Relaxed structures: WMo11

One point defect at a time was put into WMo11: W-on-Mo antisite (site 2 of 5); Mo vacancy (site 3 of 5). The perfect cell has 24 atoms. Its lattice was held, and the atoms relaxed.

WMo11 (Immm), relaxed in r2SCAN+SOC:
{"group": "Immm", "cell": {"a": 4.459, "b": 6.305, "c": 13.378}, "sites": [["Mo", "2d", 0, 0.5, 0], ["Mo", "4h", 0, 0.2497, 0.5], ["Mo", "4i", 0, 0, 0.333], ["Mo", "4j", 0, 0.5, 0.3337], ["Mo", "8l", 0, 0.2502, 0.1668], ["W", "2a", 0, 0, 0]]}

A neutral W-on-Mo antisite (site 2 of 5) in WMo11 (Immm), 24-atom cell, relaxed in r2SCAN:
24
Lattice="-2.2298 -3.1525 6.6861 2.2298 3.1525 6.6861 -4.4596 6.305 0" pbc="T T T"
Mo 0 1.577 2.23
Mo -2.23 3.153 2.233
Mo -4.46 4.727 2.228
Mo -2.229 1.576 4.458
Mo -4.459 3.152 4.462
Mo 0 3.154 4.461
Mo -2.23 4.73 4.453
Mo -4.459 6.304 4.453
Mo -2.232 0 6.686
Mo -4.459 1.574 6.686
W 0 1.573 6.686
W -6.687 3.154 6.686
W -2.232 3.155 6.686
Mo -4.459 4.732 6.686
Mo 0 4.728 6.686
Mo -2.228 6.304 6.686
Mo -2.229 1.576 8.914
Mo -4.459 3.152 8.911
Mo 0 3.154 8.912
Mo -2.23 4.73 8.919
Mo -4.459 6.304 8.92
Mo 0 1.577 11.142
Mo -2.23 3.153 11.139
Mo -4.46 4.727 11.145

A neutral W-on-Mo antisite (site 2 of 5) in WMo11 (Immm), 24-atom cell, relaxed in PBEsol:
24
Lattice="-2.2148 -3.1334 6.6418 2.2148 3.1334 6.6418 -4.4296 6.2668 0" pbc="T T T"
Mo 0 1.568 2.216
Mo -2.215 3.134 2.218
Mo -4.429 4.698 2.214
Mo -2.215 1.566 4.428
Mo -4.429 3.133 4.431
Mo 0 3.135 4.429
Mo -2.215 4.701 4.423
Mo -4.429 6.265 4.423
Mo -2.217 0 6.642
Mo -4.43 1.564 6.642
W 0 1.563 6.642
W -6.642 3.135 6.642
W -2.218 3.136 6.642
Mo -4.429 4.703 6.642
Mo 0 4.7 6.642
Mo -2.212 6.266 6.642
Mo -2.215 1.566 8.856
Mo -4.429 3.133 8.853
Mo 0 3.135 8.854
Mo -2.215 4.701 8.861
Mo -4.429 6.265 8.861
Mo 0 1.568 11.068
Mo -2.215 3.134 11.066
Mo -4.429 4.698 11.07

A neutral W-on-Mo antisite (site 2 of 5) in WMo11 (Immm), 24-atom cell, relaxed in r2SCAN+SOC:
24
Lattice="-2.2293 -3.1525 6.6892 2.2293 3.1525 6.6892 -4.4585 6.3049 0" pbc="T T T"
Mo 0 1.577 2.231
Mo -2.229 3.153 2.234
Mo -4.459 4.727 2.229
Mo -2.228 1.576 4.461
Mo -4.458 3.152 4.464
Mo 0 3.154 4.463
Mo -2.229 4.73 4.455
Mo -4.458 6.304 4.454
Mo -2.231 0 6.689
Mo -4.458 1.574 6.689
W 0 1.573 6.689
W -6.685 3.154 6.689
W -2.232 3.155 6.689
Mo -4.458 4.733 6.689
Mo 0 4.727 6.689
Mo -2.227 6.304 6.689
Mo -2.228 1.576 8.918
Mo -4.458 3.152 8.914
Mo 0 3.154 8.915
Mo -2.229 4.73 8.924
Mo -4.458 6.304 8.924
Mo 0 1.577 11.147
Mo -2.229 3.153 11.144
Mo -4.459 4.727 11.15

A neutral Mo vacancy (site 3 of 5) in WMo11 (Immm), 24-atom cell, relaxed in r2SCAN:
23
Lattice="-2.2298 -3.1525 6.6861 2.2298 3.1525 6.6861 -4.4596 6.305 0" pbc="T T T"
Mo 0 1.573 2.225
Mo -2.23 3.153 2.239
Mo -4.46 4.732 2.225
Mo 0 0 4.454
Mo -2.244 1.571 4.455
Mo -4.46 3.15 4.462
Mo 0.001 3.155 4.462
Mo -2.216 4.734 4.455
Mo -2.248 0.007 6.68
Mo -4.456 1.567 6.673
Mo 0 1.569 6.691
W -2.23 3.153 6.682
Mo -4.46 4.736 6.691
Mo -0.004 4.738 6.673
Mo -2.212 6.299 6.68
Mo 0 0 8.927
Mo -2.233 1.583 8.931
Mo -4.443 3.145 8.916
Mo -0.017 3.16 8.916
Mo -2.226 4.722 8.931
Mo -0.014 1.587 11.141
Mo -4.445 4.718 11.141
W 0 0 13.363

A neutral Mo vacancy (site 3 of 5) in WMo11 (Immm), 24-atom cell, relaxed in PBEsol:
23
Lattice="-2.2148 -3.1334 6.6418 2.2148 3.1334 6.6418 -4.4296 6.2668 0" pbc="T T T"
Mo 0.001 1.563 2.211
Mo -2.215 3.133 2.224
Mo -4.43 4.703 2.211
Mo 0 0 4.424
Mo -2.23 1.559 4.425
Mo -4.429 3.134 4.431
Mo 0 3.133 4.431
Mo -2.2 4.707 4.425
Mo -2.232 0.008 6.637
Mo -4.427 1.557 6.628
Mo 0 1.559 6.647
W -2.215 3.133 6.639
Mo -4.43 4.708 6.647
Mo -0.002 4.71 6.628
Mo -2.198 6.259 6.637
Mo 0 0 8.872
Mo -2.217 1.572 8.874
Mo -4.414 3.125 8.856
Mo -0.016 3.142 8.856
Mo -2.213 4.694 8.874
Mo -0.018 1.58 11.067
Mo -4.412 4.686 11.067
W 0 0 13.271

A neutral Mo vacancy (site 3 of 5) in WMo11 (Immm), 24-atom cell, relaxed in r2SCAN+SOC:
23
Lattice="-2.2293 -3.1525 6.6892 2.2293 3.1525 6.6892 -4.4585 6.3049 0" pbc="T T T"
Mo 0.001 1.573 2.225
Mo -2.229 3.152 2.24
Mo -4.459 4.732 2.225
Mo 0 0 4.455
Mo -2.243 1.571 4.457
Mo -4.459 3.151 4.465
Mo 0.001 3.154 4.465
Mo -2.216 4.734 4.457
Mo -2.246 0.006 6.682
Mo -4.455 1.565 6.676
Mo 0 1.569 6.695
W -2.229 3.152 6.686
Mo -4.459 4.735 6.695
Mo -0.004 4.74 6.676
Mo -2.212 6.298 6.682
Mo 0 0 8.931
Mo -2.233 1.584 8.936
Mo -4.443 3.145 8.919
Mo -0.016 3.16 8.919
Mo -2.226 4.721 8.936
Mo -0.014 1.587 11.146
Mo -4.445 4.718 11.146
W 0 0 13.37
